Relaxed crystal structures

K2TiO2S (C2/c), relaxed in HSE06:
{"group": "C2/c", "cell": {"a": 10.195, "b": 8.515, "c": 5.426, "beta": 90.38}, "sites": [["K", "8f", 0.1736, 0.1534, 0.2613], ["Ti", "4e", 0, 0.5587, 0.25], ["O", "8f", 0.1183, 0.467, 0.4652], ["S", "4e", 0, 0.83, 0.25]]}

Na2TiO3 (C2/c), relaxed in HSE06:
{"group": "C2/c", "cell": {"a": 5.646, "b": 10.914, "c": 5.307, "beta": 100.33}, "sites": [["Na", "4e", 0, 0.7565, 0.25], ["Na", "4e", 0, 0.4219, 0.25], ["Ti", "4e", 0, 0.0559, 0.25], ["O", "4e", 0, 0.2176, 0.25], ["O", "8f", 0.2117, 0.0358, -0.0084]]}

KLiTiO3 (C2/c), relaxed in HSE06:
{"group": "C2/c", "cell": {"a": 5.502, "b": 10.185, "c": 5.39, "beta": 90.96}, "sites": [["K", "4e", 0, 0.7291, 0.25], ["Li", "4e", 0, 0.429, 0.25], ["Ti", "4e", 0, 0.0573, 0.25], ["O", "4e", 0, 0.2285, 0.25], ["O", "8f", 0.2305, 0.0019, 0.0014]]}

Na3LiTi2O6 (C2/c), relaxed in HSE06:
{"group": "C2/c", "cell": {"a": 5.178, "b": 8.972, "c": 10.821, "beta": 99.25}, "sites": [["Na", "8f", 0.237, 0.079, -0.0002], ["Na", "4d", 0.25, 0.25, 0.5], ["Li", "4e", 0, 0.0835, 0.25], ["Ti", "4e", 0, 0.4166, 0.25], ["Ti", "4e", 0, 0.749, 0.25], ["O", "8f", 0.1479, 0.2653, 0.1502], ["O", "8f", 0.1035, 0.584, 0.15], ["O", "8f", 0.1476, 0.9029, 0.15]]}

Na2TiO3 (C2/c), relaxed in HSE06:
{"group": "C2/c", "cell": {"a": 5.3, "b": 9.184, "c": 10.925, "beta": 99.69}, "sites": [["Na", "8f", 0.2372, 0.079, -0.0003], ["Na", "4d", 0.25, 0.25, 0.5], ["Na", "4e", 0, 0.0855, 0.25], ["Ti", "4e", 0, 0.4186, 0.25], ["Ti", "4e", 0, 0.7506, 0.25], ["O", "8f", 0.1558, 0.276, 0.1499], ["O", "8f", 0.086, 0.5863, 0.1494], ["O", "8f", 0.1549, 0.8968, 0.1478]]}

Na3LiTi2O6 (C2/m), relaxed in HSE06:
{"group": "C2/m", "cell": {"a": 5.182, "b": 8.97, "c": 5.615, "beta": 108.04}, "sites": [["Na", "2c", 0, 0, 0.5], ["Na", "4h", 0, 0.342, 0.5], ["Li", "2b", 0, 0.5, 0], ["Ti", "4g", 0, 0.1676, 0], ["O", "4i", 0.2049, 0, 0.1998], ["O", "8j", 0.2484, 0.3184, 0.1999]]}

K3LiTi2O6 (C2/m), relaxed in HSE06:
{"group": "C2/m", "cell": {"a": 5.306, "b": 9.218, "c": 6.28, "beta": 106.19}, "sites": [["K", "2c", 0, 0, 0.5], ["K", "4h", 0, 0.3415, 0.5], ["Li", "2b", 0, 0.5, 0], ["Ti", "4g", 0, 0.1668, 0], ["O", "4i", 0.191, 0, 0.1723], ["O", "8j", 0.2438, 0.3149, 0.1765]]}

Na3LiTi2O6 (P1), relaxed in HSE06:
{"group": "P1", "cell": {"a": 5.793, "b": 5.871, "c": 5.499, "alpha": 113.01, "beta": 111.63, "gamma": 65.33}, "sites": [["Li", "1a", 0.082, 0.246, 0.562], ["Na", "1a", 0.9317, 0.7558, 0.4101], ["Na", "1a", 0.7664, 0.9344, 0.9158], ["Na", "1a", 0.2529, 0.1001, 0.0423], ["Ti", "1a", 0.4253, 0.6031, 0.2252], ["Ti", "1a", 0.5902, 0.4271, 0.7151], ["O", "1a", 0.1608, 0.8975, 0.2599], ["O", "1a", 0.8738, 0.1518, 0.7188], ["O", "1a", 0.715, 0.5782, 0.5304], ["O", "1a", 0.32, 0.434, 0.3979], ["O", "1a", 0.4, 0.3362, 0.8876], ["O", "1a", 0.5938, 0.7028, 0.0355]]}

Na3LiTi2O6 (P3112), relaxed in HSE06:
{"group": "P3_112", "cell": {"a": 5.179, "c": 16.02}, "sites": [["Li", "3a", 0.1114, 0.8886, "1/3"], ["Ti", "3a", 0.4445, 0.5555, "1/3"], ["Ti", "3a", 0.7769, 0.2231, "1/3"], ["Na", "3b", 0.1021, 0.8979, "5/6"], ["Na", "3b", 0.4441, 0.5559, "5/6"], ["Na", "3b", 0.7861, 0.2139, "5/6"], ["O", "6c", 0.1121, 0.2503, 0.4], ["O", "6c", 0.4747, 0.8881, 0.3999], ["O", "6c", 0.7491, 0.5251, 0.4]]}
